Relaxed structures from a DFT study of interstitial C near the interface of SiO2 on the polar faces of 4H-SiC

They can include metastable forms and reference structures, such as a clean host or a free molecule. Learned potentials proposed many of the starting structures, and made any amorphous part.

A periodic cell (C92H8O63Si120, charge -1, net moment 1 μB), relaxed in HSE06:
283
Lattice="11.0972 0 0 -0.4268 11.089 0 -0.8096 0.6209 25.9901" pbc="T T T"
C 4.06 4.634 0.495
C 4.932 1.632 0.633
C 3.168 7.622 0.615
C 7.965 1.041 0.718
C 1.884 2.378 0.747
C 0.968 5.297 0.716
C 6.159 6.859 0.685
C 8.275 9.024 0.692
C 2.315 10.557 0.744
C 10.849 0.106 0.756
C 10.013 3.048 0.782
C 7.034 3.889 0.762
C 9.184 6.064 0.797
C 0.178 8.283 0.791
C 5.306 9.812 0.764
Si 3.625 2.896 1.221
Si 2.751 5.851 1.163
Si 6.599 2.173 1.334
Si 5.739 5.128 1.283
Si 7.854 7.317 1.345
Si 4.88 8.08 1.317
Si 1.889 8.814 1.328
Si 7.036 10.32 1.26
Si 4.034 11.038 1.344
Si 1.456 0.657 1.37
Si 0.604 3.575 1.379
Si 8.737 4.319 1.382
Si -0.227 6.58 1.433
Si 9.981 9.494 1.374
Si 9.634 1.358 1.489
C 3.619 2.899 3.137
C 2.75 5.844 3.106
C 1.464 0.663 3.241
C 6.599 2.149 3.211
C 0.614 3.604 3.248
C 8.737 4.359 3.247
C 5.731 5.111 3.175
C 7.876 7.316 3.225
C 4.884 8.061 3.191
C 1.897 8.799 3.206
C 7.039 10.306 3.17
C 4.034 11.027 3.214
C 9.607 1.381 3.317
C -0.223 6.568 3.282
C 9.999 9.517 3.252
Si 6.177 0.422 3.829
Si 3.181 1.175 3.825
Si 5.312 3.387 3.815
Si 2.334 4.13 3.797
Si 7.438 5.592 3.849
Si 4.45 6.336 3.812
Si 1.495 7.069 3.843
Si 6.591 8.569 3.828
Si 3.603 9.285 3.824
Si 0.212 1.891 3.915
Si 8.31 2.633 3.864
Si 10.445 4.841 3.888
Si 9.581 7.801 3.887
Si 0.62 10.023 3.873
Si 8.726 10.747 3.894
C 6.176 0.411 5.704
C 3.182 1.17 5.709
C 8.322 2.636 5.727
C 5.317 3.382 5.7
C 2.33 4.138 5.689
C 7.443 5.594 5.738
C 4.457 6.334 5.714
C 1.491 7.07 5.734
C 6.59 8.565 5.726
C 3.599 9.261 5.689
C 0.205 1.894 5.787
C 10.444 4.848 5.763
C 9.585 7.807 5.765
C 0.625 10.029 5.764
C 8.724 10.754 5.771
Si 6.614 2.143 6.303
Si 3.598 2.91 6.315
Si 4.027 10.976 6.28
Si 1.492 0.67 6.4
Si 9.582 1.395 6.386
Si 0.644 3.627 6.379
Si 8.731 4.358 6.369
Si 5.73 5.103 6.356
Si 2.763 5.842 6.375
Si -0.215 6.577 6.37
Si 7.864 7.328 6.364
Si 4.883 8.06 6.363
Si 1.911 8.792 6.38
Si 10.013 9.533 6.4
Si 7.011 10.282 6.393
C 6.621 2.146 8.149
C 4.016 10.946 8.103
C 3.598 2.919 8.178
C 8.733 4.356 8.246
C 5.73 5.107 8.242
C -0.211 6.583 8.243
C 7.862 7.337 8.237
C 1.492 0.678 8.291
C 9.573 1.394 8.259
C 0.657 3.626 8.257
C 2.763 5.84 8.271
C 4.888 8.062 8.258
C 1.91 8.797 8.269
C 10.014 9.542 8.28
C 7.008 10.292 8.286
Si 4.881 1.616 8.582
Si 6.989 3.842 8.835
Si 9.163 6.114 8.826
Si 7.848 0.936 8.926
Si 1.949 2.405 8.931
Si 10.048 3.107 8.852
Si 4.036 4.596 8.913
Si 1.058 5.347 8.91
Si 6.161 6.83 8.893
Si 3.191 7.567 8.917
Si 0.204 8.306 8.9
Si 8.293 9.058 8.906
Si 5.289 9.805 8.922
Si 2.361 10.533 8.908
Si -0.655 11.277 8.912
C 4.817 1.2 10.241
C 10.064 3.098 10.714
C 6.994 3.834 10.695
C 9.165 6.12 10.675
C 4.031 4.624 10.831
C 1.054 5.347 10.818
C 6.17 6.813 10.79
C 3.193 7.571 10.825
C 0.196 8.296 10.788
C 8.301 9.055 10.797
C 5.321 9.744 10.845
C 2.323 10.511 10.813
C -0.658 11.288 10.803
C 7.856 0.947 10.855
C 1.952 2.426 10.854
Si 8.739 4.353 11.107
Si 1.503 0.68 11.416
Si 5.773 5.077 11.4
Si -0.254 6.567 11.393
Si 7.883 7.303 11.385
Si 1.899 8.804 11.429
Si 10.021 9.551 11.393
Si 7.007 10.284 11.448
Si 9.589 1.431 11.464
C 4.91 1.798 11.527
Si 0.619 3.624 11.463
Si 2.762 5.856 11.459
Si 4.907 8.044 11.479
Si 4.042 11.002 11.5
Si 6.669 2.222 11.64
Si 3.579 2.999 11.691
C 8.745 4.329 12.836
C 1.497 0.682 13.278
C 5.825 5.073 13.295
C -0.278 6.54 13.291
C 7.907 7.271 13.28
C 1.879 8.79 13.306
C 10.023 9.564 13.264
C 7.025 10.278 13.339
C 9.604 1.456 13.446
C 0.569 3.635 13.42
C 2.778 5.86 13.373
C 4.919 8.035 13.423
C 4.017 10.913 13.487
C 6.699 2.192 13.558
C 3.551 2.973 13.63
Si 10.21 4.809 13.844
Si 7.653 5.441 13.802
Si 9.602 7.82 13.839
Si 4.55 6.29 13.936
Si 1.422 7.077 13.902
Si 0.628 10.049 13.886
Si 8.734 10.777 13.933
Si 6.166 0.41 14.008
Si 3.186 1.133 13.998
Si 0.244 1.875 13.995
Si 8.405 2.896 13.957
Si 5.368 3.421 14.04
Si 6.662 8.522 13.958
Si 2.223 4.22 14.112
Si 3.555 9.194 14.076
C 8.779 4.454 15.156
H 1.258 7.137 15.351
O 9.543 7.942 15.474
O 0.656 10.21 15.537
O 2.955 1 15.633
O 4.75 6.164 15.576
O 6.992 8.548 15.593
O 8.737 10.505 15.567
O 5.638 11.459 15.634
O 0.432 1.661 15.663
O 5.553 3.665 15.668
O 1.891 4.545 15.709
O 3.295 8.874 15.687
Si 8.485 8.994 16.119
Si 1.521 0.536 16.226
H 8.783 4.525 16.239
Si 5.151 4.941 16.563
H 10.402 1.783 17.078
Si 2.35 5.143 17.14
Si 6.212 0.732 17.174
O 2.395 6.752 17.182
Si 3.055 8.232 17.153
O 7.445 1.759 17.338
O 3.832 4.568 17.422
O 6.209 5.332 17.717
O 8.727 8.932 17.694
O 4.885 1.467 17.764
O 4.516 8.176 17.835
O 1.196 11.496 17.834
O 10.023 1.59 17.946
O 6.049 10.41 17.94
O 2.078 9.109 18.104
Si 8.6 2.164 18.383
O 1.473 4.573 18.375
O 8.673 3.786 18.521
O 8.92 6.478 18.731
Si 5.55 9.062 18.682
Si 8.366 7.988 18.944
Si 1.462 10.335 18.951
O 6.76 8.074 19.088
Si 4.544 2.215 19.158
O 2.98 2.589 19.302
Si 5.845 5.049 19.303
O 5.457 3.492 19.444
Si 8.667 5.072 19.502
Si 1.872 3.688 19.679
O 0.052 10.031 19.668
O 8.184 1.46 19.78
H 4.799 5.928 19.818
O 4.818 9.534 20.03
O 0.524 2.981 20.229
O 7.202 5.226 20.172
O 2.485 10.684 20.183
O 4.959 1.156 20.297
O 9.037 8.598 20.268
O 9.777 4.842 20.648
Si 4.035 10.767 20.688
Si 10.078 9.692 20.821
O 2.429 4.635 20.902
Si 8.666 1.164 21.282
Si -0.528 3.594 21.308
O 9.239 10.978 21.326
O 9.521 2.463 21.751
O 1.047 6.692 21.755
O -0.246 9.012 22.072
O 7.338 0.934 22.198
Si 1.643 5.243 22.184
O 4.498 10.689 22.239
O 0.396 4.224 22.503
Si 0.191 7.631 22.756
Si 5.618 11.533 23.065
O 9.967 6.789 23.209
O 2.521 5.509 23.515
O 5.232 1.585 23.837
O 1.144 7.916 24.037
O 8.831 4.458 24.109
O 4.098 3.702 24.215
O 9.767 2.033 24.326
O 5.072 5.993 24.3
O 3.932 8.182 24.264
O 6.671 8.251 24.273
O 2.375 10.111 24.326
O 8.708 10.378 24.335
O 6.165 10.656 24.292
O -0.003 11.246 24.327
O 2.629 1.575 24.355
Si 9.587 5.875 24.478
Si 3.676 5.177 24.606
Si 4.074 2.208 24.745
Si 5.317 7.514 24.814
Si 2.438 8.56 24.761
Si 7.314 9.673 24.832
Si 1.497 11.318 24.897
Si 9.632 11.626 24.889
Si 8.8 3.119 25.053
O 7.454 2.137 25.332
O -0.103 5.67 25.295
O 8.546 6.761 25.354
H 0.989 3.009 25.643
H 6.258 4.503 25.658
H -0.662 8.856 25.688
H 4.469 10.442 25.663

A periodic cell (C92H8O63Si120, charge -1, net moment 1 μB), relaxed in HSE06:
283
Lattice="11.0972 0 0 -0.4268 11.089 0 -0.8096 0.6209 25.9901" pbc="T T T"
C 4.06 4.622 0.504
C 4.934 1.622 0.641
C 3.167 7.611 0.622
C 7.965 1.033 0.726
C 0.968 5.287 0.722
C 6.157 6.849 0.694
C 8.273 9.017 0.697
C 10.85 0.099 0.763
C 1.885 2.368 0.756
C 10.014 3.039 0.789
C 7.034 3.878 0.771
C 9.183 6.055 0.803
C 0.177 8.274 0.799
C 5.306 9.803 0.773
C 2.316 10.547 0.754
Si 3.626 2.884 1.232
Si 2.75 5.839 1.172
Si 6.599 2.163 1.345
Si 5.739 5.117 1.293
Si 4.878 8.07 1.327
Si 1.889 8.804 1.338
Si 7.035 10.312 1.271
Si 1.457 0.648 1.381
Si 0.606 3.565 1.388
Si 8.737 4.308 1.392
Si -0.228 6.57 1.439
Si 7.853 7.308 1.351
Si 9.98 9.486 1.38
Si 4.034 11.029 1.356
Si 9.633 1.35 1.498
C 3.62 2.886 3.148
C 2.75 5.83 3.115
C 6.598 2.138 3.222
C 5.73 5.099 3.185
C 7.875 7.306 3.23
C 4.882 8.052 3.201
C 1.897 8.788 3.216
C 7.037 10.297 3.182
C 4.034 11.018 3.227
C 1.466 0.654 3.253
C 9.605 1.372 3.326
C 0.616 3.593 3.258
C 8.736 4.346 3.257
C -0.224 6.557 3.287
C 9.998 9.507 3.257
Si 6.174 0.414 3.847
Si 3.183 1.165 3.844
Si 5.311 3.374 3.83
Si 2.338 4.113 3.813
Si 4.449 6.323 3.819
Si 1.495 7.056 3.848
Si 6.591 8.558 3.835
Si 3.603 9.277 3.839
Si 0.211 1.881 3.925
Si 8.305 2.62 3.881
Si 10.446 4.828 3.895
Si 7.438 5.581 3.856
Si 9.581 7.791 3.891
Si 0.619 10.013 3.88
Si 8.725 10.738 3.902
C 6.172 0.402 5.724
C 3.184 1.158 5.732
C 8.311 2.622 5.746
C 5.317 3.37 5.715
C 2.338 4.115 5.709
C 7.443 5.582 5.744
C 4.455 6.32 5.718
C 1.491 7.054 5.736
C 6.589 8.554 5.732
C 3.599 9.255 5.707
C 0.201 1.883 5.796
C 10.446 4.833 5.768
C 9.585 7.795 5.769
C 0.623 10.018 5.77
C 8.723 10.743 5.778
Si 6.599 2.133 6.342
Si 4.027 10.969 6.317
Si 1.49 0.66 6.408
Si 9.576 1.385 6.397
Si 3.612 2.89 6.357
Si 0.647 3.613 6.39
Si 8.732 4.346 6.375
Si 5.73 5.089 6.364
Si 2.762 5.825 6.379
Si -0.216 6.562 6.371
Si 7.863 7.316 6.367
Si 4.881 8.043 6.364
Si 1.907 8.777 6.381
Si 10.011 9.522 6.402
Si 7.01 10.272 6.399
C 4.011 10.914 8.148
C 6.589 2.133 8.193
C 3.628 2.887 8.228
C 8.738 4.346 8.248
C 5.731 5.094 8.248
C -0.213 6.567 8.242
C 7.862 7.326 8.239
C 1.486 0.668 8.297
C 9.563 1.384 8.27
C 0.663 3.608 8.268
C 2.76 5.825 8.273
C 4.887 8.036 8.254
C 1.899 8.774 8.264
C 10.011 9.532 8.282
C 7.009 10.281 8.29
Si 4.871 1.538 8.74
Si 6.994 3.833 8.838
Si 9.163 6.104 8.826
Si 7.827 0.932 8.942
Si 1.968 2.389 8.948
Si 10.05 3.096 8.856
Si 4.036 4.586 8.92
Si 1.057 5.333 8.911
Si 6.163 6.811 8.89
Si 3.185 7.552 8.91
Si 0.195 8.288 8.896
Si 8.291 9.048 8.905
Si 5.299 9.771 8.906
Si 2.337 10.508 8.898
Si -0.663 11.269 8.913
C 4.802 1.174 10.415
C 10.066 3.098 10.72
C 7.041 3.881 10.691
C 9.172 6.131 10.676
C 4.019 4.681 10.836
C 1.048 5.345 10.822
C 6.179 6.797 10.785
C 3.177 7.572 10.819
C 0.17 8.277 10.784
C 8.291 9.058 10.796
C 5.324 9.668 10.812
C 2.262 10.442 10.788
C -0.658 11.283 10.804
C 7.862 0.951 10.869
C 1.948 2.425 10.87
Si 8.765 4.376 11.112
Si 1.501 0.672 11.406
C 4.993 2.128 11.434
Si 5.78 5.078 11.396
Si -0.26 6.563 11.395
Si 7.883 7.304 11.382
Si 1.859 8.768 11.415
Si 10.012 9.549 11.389
Si 6.993 10.285 11.436
Si 3.984 10.834 11.389
Si 9.599 1.43 11.469
Si 0.613 3.626 11.471
Si 2.747 5.878 11.462
Si 4.907 8 11.459
Si 6.751 2.284 11.636
Si 3.526 3.082 11.699
C 8.758 4.342 12.843
C 1.494 0.689 13.268
C 5.824 5.083 13.291
C -0.276 6.552 13.295
C 7.906 7.279 13.278
C 1.876 8.807 13.293
C 10.02 9.57 13.261
C 7.022 10.286 13.33
C 4.034 11.001 13.35
C 0.566 3.648 13.428
C 2.772 5.881 13.38
C 4.919 8.052 13.404
C 9.612 1.464 13.452
C 6.721 2.214 13.563
C 3.538 3.003 13.643
Si 7.656 5.449 13.802
Si 9.599 7.827 13.838
Si 10.215 4.825 13.856
Si 4.549 6.306 13.929
Si 1.42 7.098 13.907
Si 6.663 8.532 13.95
Si 0.621 10.059 13.879
Si 8.734 10.786 13.927
Si 6.181 0.441 13.973
Si 3.176 1.163 13.964
Si 0.248 1.887 13.993
Si 8.421 2.911 13.97
Si 5.37 3.434 14.039
Si 3.562 9.232 14.013
Si 2.212 4.244 14.126
C 8.783 4.474 15.165
H 1.246 7.18 15.354
O 9.539 7.952 15.472
O 0.65 10.216 15.53
O 6.007 0.385 15.595
O 2.979 0.966 15.596
O 4.766 6.192 15.566
O 6.987 8.558 15.586
O 3.327 8.958 15.64
O 8.728 10.516 15.561
O 0.461 1.676 15.658
O 5.552 3.685 15.667
O 1.867 4.582 15.719
Si 8.48 9.003 16.114
Si 1.538 0.539 16.211
H 8.783 4.547 16.248
Si 5.156 4.968 16.555
Si 6.202 0.746 17.138
H 10.407 1.794 17.073
Si 2.354 5.194 17.134
O 2.42 6.804 17.133
Si 3.079 8.285 17.102
O 7.441 1.767 17.301
O 3.831 4.605 17.408
O 4.881 1.476 17.748
O 6.212 5.358 17.71
O 8.729 8.941 17.687
O 1.633 0.428 17.82
O 4.537 8.21 17.786
O 10.014 1.594 17.933
O 6.065 10.428 17.899
O 2.104 9.148 18.066
Si 8.588 2.165 18.364
O 1.488 4.645 18.387
O 8.657 3.787 18.515
O 8.912 6.479 18.715
Si 5.562 9.087 18.651
Si 8.368 7.992 18.934
Si 1.471 10.351 18.935
Si 4.54 2.233 19.139
O 6.761 8.094 19.076
O 2.978 2.622 19.27
Si 5.843 5.066 19.294
O 5.459 3.506 19.419
Si 8.66 5.075 19.493
O 0.064 10.025 19.65
Si 1.879 3.722 19.669
O 8.172 1.454 19.76
H 4.794 5.941 19.81
O 4.821 9.566 19.991
O 0.526 3.009 20.201
O 7.197 5.239 20.167
O 2.486 10.697 20.173
O 4.946 1.182 20.288
O 9.048 8.592 20.256
O 9.769 4.848 20.639
Si 4.037 10.786 20.671
Si 10.088 9.688 20.806
O 2.441 4.638 20.912
Si 8.667 1.161 21.262
Si -0.528 3.599 21.29
O 9.242 10.976 21.301
O 9.528 2.459 21.724
O 1.05 6.689 21.762
O -0.242 9.008 22.061
O 7.343 0.933 22.187
Si 1.644 5.24 22.192
O 4.507 10.693 22.219
O 0.393 4.22 22.492
Si 0.19 7.63 22.759
Si 5.624 11.53 23.058
O 9.968 6.787 23.215
O 2.516 5.497 23.528
O 5.233 1.576 23.835
O 1.141 7.917 24.039
O 8.835 4.45 24.114
O 4.1 3.692 24.222
O 9.762 2.022 24.325
O 5.069 5.984 24.308
O 3.931 8.174 24.271
O 6.669 8.242 24.282
O 2.379 10.105 24.335
O 8.709 10.369 24.341
O 6.169 10.647 24.281
O -0.001 11.24 24.335
O 2.631 1.566 24.363
Si 9.588 5.868 24.483
Si 3.674 5.166 24.616
Si 4.078 2.197 24.752
Si 5.315 7.504 24.823
Si 2.438 8.553 24.769
Si 7.312 9.666 24.836
Si 1.498 11.311 24.907
Si 9.632 11.618 24.895
Si 8.801 3.11 25.059
O 7.454 2.128 25.34
O -0.102 5.664 25.299
O 8.544 6.75 25.36
H 0.991 2.997 25.653
H 6.258 4.49 25.668
H -0.66 8.848 25.695
H 4.469 10.435 25.672

A periodic cell (C92H8O63Si120, charge -2), relaxed in HSE06:
283
Lattice="11.0972 0 0 -0.4268 11.089 0 -0.8096 0.6209 25.9901" pbc="T T T"
C 4.061 4.639 0.493
C 4.933 1.637 0.629
C 3.169 7.628 0.614
C 7.966 1.046 0.714
C 1.884 2.382 0.743
C 0.969 5.302 0.717
C 6.161 6.865 0.683
C 8.276 9.029 0.691
C 2.316 10.562 0.742
C 10.85 0.11 0.754
C 10.014 3.054 0.779
C 7.035 3.895 0.757
C 9.184 6.07 0.796
C 0.178 8.288 0.79
C 5.307 9.817 0.762
Si 3.625 2.901 1.222
Si 2.752 5.857 1.167
Si 6.601 2.179 1.333
Si 5.741 5.134 1.285
Si 7.855 7.322 1.349
Si 4.881 8.086 1.32
Si 1.889 8.819 1.331
Si 7.037 10.325 1.264
Si 4.035 11.043 1.346
Si 1.457 0.663 1.372
Si 0.605 3.579 1.381
Si 8.738 4.325 1.384
Si -0.226 6.585 1.437
Si 9.982 9.499 1.379
Si 9.634 1.363 1.49
C 3.619 2.905 3.13
C 2.752 5.851 3.104
C 1.465 0.668 3.239
C 6.601 2.156 3.203
C 0.614 3.609 3.245
C 8.739 4.366 3.244
C 5.732 5.119 3.172
C 7.877 7.322 3.225
C 4.885 8.067 3.189
C 1.897 8.804 3.204
C 7.041 10.31 3.168
C 4.035 11.033 3.21
C 9.609 1.385 3.313
C -0.223 6.574 3.282
C 10.001 9.522 3.252
Si 6.179 0.429 3.831
Si 3.182 1.182 3.828
Si 5.313 3.394 3.813
Si 2.334 4.136 3.799
Si 4.451 6.342 3.818
Si 1.497 7.075 3.849
Si 6.592 8.575 3.834
Si 3.603 9.29 3.828
Si 0.213 1.896 3.921
Si 8.313 2.638 3.865
Si 10.447 4.845 3.892
Si 7.439 5.597 3.853
Si 9.582 7.807 3.893
Si 0.622 10.029 3.879
Si 8.727 10.753 3.9
C 6.179 0.419 5.697
C 3.184 1.179 5.704
C 8.327 2.642 5.718
C 5.319 3.392 5.688
C 2.329 4.145 5.682
C 7.445 5.599 5.738
C 4.458 6.342 5.715
C 1.492 7.077 5.736
C 6.59 8.571 5.728
C 3.6 9.264 5.684
C 0.206 1.898 5.788
C 10.446 4.852 5.763
C 9.586 7.812 5.767
C 0.626 10.035 5.766
C 8.725 10.759 5.772
Si 6.616 2.155 6.3
Si 3.602 2.919 6.316
Si 4.029 10.981 6.282
Si 1.498 0.676 6.409
Si 9.58 1.401 6.395
Si 0.648 3.63 6.386
Si 8.733 4.361 6.373
Si 5.73 5.107 6.361
Si 2.763 5.846 6.38
Si -0.213 6.58 6.376
Si 7.863 7.333 6.37
Si 4.882 8.069 6.376
Si 1.914 8.801 6.392
Si 10.014 9.54 6.406
Si 7.008 10.29 6.401
C 6.617 2.165 8.126
C 4.015 10.939 8.085
C 3.608 2.933 8.161
C 8.737 4.359 8.246
C 5.732 5.114 8.242
C -0.21 6.585 8.245
C 7.862 7.34 8.24
C 1.494 0.683 8.294
C 9.563 1.396 8.264
C 0.665 3.623 8.261
C 2.763 5.846 8.273
C 4.89 8.073 8.267
C 1.912 8.807 8.277
C 10.014 9.546 8.283
C 7.006 10.299 8.288
Si 4.88 1.607 8.608
Si 6.987 3.84 8.83
Si 9.163 6.114 8.829
Si 7.813 0.946 8.938
Si 1.978 2.398 8.94
Si 10.052 3.105 8.854
Si 4.037 4.594 8.909
Si 1.06 5.344 8.91
Si 6.157 6.835 8.896
Si 3.192 7.574 8.921
Si 0.209 8.309 8.903
Si 8.289 9.064 8.909
Si 5.284 9.843 8.94
Si 2.38 10.56 8.926
Si -0.657 11.284 8.915
C 4.815 1.159 10.214
C 10.063 3.092 10.716
C 6.99 3.818 10.692
C 9.161 6.11 10.678
C 4.028 4.608 10.83
C 1.052 5.339 10.819
C 6.168 6.798 10.793
C 3.188 7.559 10.83
C 0.188 8.284 10.79
C 8.297 9.049 10.799
C 2.305 10.485 10.826
C -0.66 11.282 10.806
C 7.857 0.94 10.863
C 1.947 2.417 10.859
C 5.317 9.719 10.856
Si 8.731 4.34 11.107
Si 1.506 0.67 11.417
Si 5.77 5.058 11.397
Si -0.258 6.557 11.391
Si 7.878 7.296 11.383
Si 1.891 8.789 11.435
Si 10.017 9.546 11.391
Si 6.996 10.279 11.447
Si 9.586 1.424 11.465
C 4.907 1.782 11.529
Si 0.62 3.614 11.464
Si 2.763 5.841 11.457
Si 4.905 8.029 11.482
Si 4.032 11.001 11.465
Si 6.645 2.193 11.633
Si 3.582 2.965 11.687
C 8.744 4.322 12.838
C 1.496 0.676 13.284
C 5.823 5.065 13.298
C -0.28 6.533 13.292
C 7.905 7.265 13.282
C 1.876 8.778 13.316
C 10.021 9.558 13.266
C 7.023 10.271 13.343
C 9.607 1.451 13.45
C 0.567 3.63 13.425
C 2.776 5.851 13.375
C 4.916 8.024 13.431
C 4.016 10.906 13.488
C 6.706 2.186 13.569
C 3.549 2.97 13.641
Si 10.209 4.803 13.844
Si 7.651 5.433 13.801
Si 9.6 7.813 13.836
Si 4.547 6.28 13.935
Si 1.42 7.066 13.903
Si 0.627 10.042 13.886
Si 8.732 10.774 13.93
Si 6.162 0.406 14
Si 3.191 1.127 13.99
Si 0.243 1.87 13.995
Si 8.402 2.889 13.959
Si 5.368 3.408 14.035
Si 6.659 8.516 13.956
Si 2.225 4.21 14.111
Si 3.555 9.191 14.072
C 8.782 4.454 15.158
H 1.255 7.116 15.355
O 9.543 7.936 15.475
O 0.654 10.202 15.541
O 2.957 0.992 15.634
O 4.74 6.154 15.581
O 6.99 8.54 15.597
O 8.736 10.501 15.568
O 5.638 11.447 15.635
O 0.431 1.656 15.669
O 5.553 3.655 15.673
O 1.888 4.541 15.715
O 3.294 8.867 15.692
Si 8.484 8.989 16.112
Si 1.524 0.531 16.219
H 8.789 4.53 16.241
Si 5.148 4.929 16.559
H 10.402 1.767 17.069
Si 2.353 5.136 17.139
Si 6.209 0.728 17.167
O 2.398 6.745 17.198
Si 3.055 8.226 17.152
O 7.441 1.757 17.342
O 3.834 4.56 17.432
O 6.207 5.325 17.718
O 8.727 8.929 17.691
O 4.884 1.466 17.765
O 4.515 8.173 17.842
O 1.199 11.491 17.832
O 10.024 1.591 17.943
O 6.047 10.412 17.95
O 2.08 9.1 18.111
Si 8.601 2.161 18.377
O 1.474 4.569 18.38
O 8.671 3.783 18.527
O 8.918 6.476 18.734
Si 5.549 9.061 18.683
Si 8.366 7.988 18.94
Si 1.465 10.333 18.947
O 6.761 8.074 19.094
Si 4.544 2.212 19.158
O 2.98 2.584 19.313
Si 5.841 5.045 19.3
O 5.455 3.488 19.454
Si 8.663 5.069 19.503
Si 1.873 3.686 19.68
O 0.056 10.032 19.67
O 8.188 1.458 19.779
H 4.797 5.925 19.819
O 4.82 9.529 20.037
O 0.524 2.98 20.233
O 7.198 5.224 20.173
O 2.487 10.682 20.184
O 4.962 1.153 20.298
O 9.04 8.596 20.265
O 9.772 4.841 20.651
Si 4.036 10.764 20.688
Si 10.08 9.69 20.819
O 2.429 4.632 20.906
Si 8.667 1.163 21.28
Si -0.529 3.594 21.308
O 9.238 10.975 21.326
O 9.522 2.461 21.751
O 1.046 6.691 21.755
O -0.245 9.012 22.071
O 7.337 0.935 22.195
Si 1.643 5.243 22.186
O 4.498 10.69 22.241
O 0.394 4.225 22.504
Si 0.192 7.632 22.757
Si 5.617 11.536 23.065
O 9.967 6.791 23.208
O 2.52 5.51 23.516
O 5.231 1.591 23.83
O 1.148 7.919 24.034
O 8.834 4.461 24.106
O 4.099 3.707 24.21
O 2.631 1.578 24.35
O 9.769 2.037 24.325
O 5.07 6 24.295
O 3.933 8.188 24.262
O 6.67 8.258 24.269
O 2.372 10.115 24.322
O 8.707 10.385 24.332
O 6.166 10.662 24.291
O -0.002 11.252 24.324
Si 9.587 5.878 24.48
Si 3.676 5.181 24.609
Si 4.074 2.213 24.745
Si 5.317 7.52 24.815
Si 2.439 8.565 24.764
Si 7.314 9.678 24.834
Si 1.497 11.323 24.898
Si 9.633 11.63 24.891
Si 8.802 3.123 25.054
O 7.456 2.141 25.327
O -0.102 5.679 25.293
O 8.544 6.765 25.351
H 0.987 3.012 25.64
H 6.261 4.511 25.654
H -0.663 8.862 25.687
H 4.471 10.446 25.661
